Relaxed point defects in TaIrGe (Pnma)

Each is one defect in a periodic cell, named by the atoms that it adds and removes. Nearby atoms may have rearranged, and its site needn't be the most stable one. Unless it was free, the lattice is the bulk crystal's, which may come from another functional.

One interstitial H atom (Ge8HIr8Ta8), relaxed in r2SCAN with the lattice free:
25
Lattice="12.9578 0 -0.0071 19.4368 3.8702 -0.0107 19.4324 0 7.421" pbc="T T T"
Ir 7.393 0.935 0.448
Ir 13.843 0.935 0.439
H 15.766 0.935 0.46
Ge 11.374 0.935 0.864
Ge 17.924 0.935 0.903
Ta 22.47 2.835 1.237
Ta 28.949 2.904 1.234
Ta 25.717 2.853 2.373
Ta 32.196 2.886 2.369
Ge 14.606 0.935 2.775
Ge 21.076 0.935 2.76
Ir 17.091 0.935 3.164
Ir 23.581 0.935 3.17
Ir 28.194 2.874 4.132
Ir 34.673 2.865 4.129
Ge 30.672 2.862 4.576
Ge 37.151 2.877 4.573
Ta 19.559 0.935 4.968
Ta 26.036 0.935 4.963
Ta 22.812 0.935 6.05
Ta 29.283 0.935 6.061
Ge 33.889 2.886 6.429
Ge 40.368 2.854 6.426
Ir 37.879 2.856 6.909
Ir 44.358 2.884 6.905
